Triclinic HfZrTaNb5S12 from first principles

This crystal was derived from ZrNb3O6 (R-3; itself a constructed crystal) by replacing 16.7% of the Nb by Ta in an ordered pattern, then replacing O by S, then replacing 50% of the Zr by Hf in an ordered pattern.

Method
HSE06: hybrid DFT (our DFT code), gave the structure
r2SCAN: meta-GGA DFT (our DFT code), relaxed for itself

Computing times, on virtual CPUs of a shared AMD EPYC server
Method | k-points | One run
HSE06 (our DFT code) | 2×2×2 | 67 s on 2 CPUs
r2SCAN (our DFT code) | 3×3×3 | 3.1 min on 1 CPU
TPSS (VASP) | 3×3×3 | not given
TM (VASP) | 3×3×3 | not given
LC-ωPBE (our DFT code) | 2×2×2 | 2.4 min on 2 CPUs
One run is the wall time to compute the 20-atom cell from scratch, at fixed geometry with those k-points, plus any analysis of its bands, orbitals and charges, which differs between methods. Semilocal runs correct the energies, forces and stresses of HSE06 (our DFT code) and LC-ωPBE (our DFT code) for a coarse k-mesh, and a single run's time leaves them out.

The formation energy's elemental references include the S8 molecule. The HSE06 k-mesh is coarse, which can put its gap about 0.05 eV off.

Structure
The crystal is triclinic (P1). Its primitive cell in POSCAR format:
HfZrTaNb5S12
1.0
4.6403 2.6745 5.6909
-4.6366 2.676 5.6869
0.0031 -5.3504 5.6887
S Hf Zr Ta Nb
12 1 1 1 5
Direct
0.7052 0.8656 0.4291
0.2946 0.1348 0.5687
0.4298 0.7047 0.8669
0.5682 0.296 0.1346
0.8652 0.4298 0.7048
0.137 0.5687 0.2932
0.9166 0.2253 0.3508
0.0846 0.7758 0.6479
0.3515 0.9161 0.2238
0.6477 0.0846 0.7758
0.2247 0.3511 0.9169
0.7747 0.6482 0.0839
0.2445 0.2439 0.2453
0.7562 0.7558 0.754
0.4669 0.5947 0.2264
0.5333 0.4052 0.7756
0.2246 0.4663 0.5957
0.7742 0.5337 0.4055
0.5953 0.2247 0.4669
0.4052 0.7749 0.534

Properties
Method | Band gap (eV) | Formation energy (eV/atom) | Volume per atom (Å³)
HSE06 | 1.09 | −1.284 | 21.18
r2SCAN | 0.65 | −1.330 | 21.44

In HSE06 the gap is direct. LC-ωPBE typically makes a semiconductor's gap 4.5 eV too wide. The hybrid LC-ωPBE in our DFT code disagrees on the band gap, giving 5.67 eV. PBEsol in our DFT code disagrees on the band gap, giving 0.29 eV.

Stability
At 0 K, HSE06 finds no imaginary vibration at the zone centre.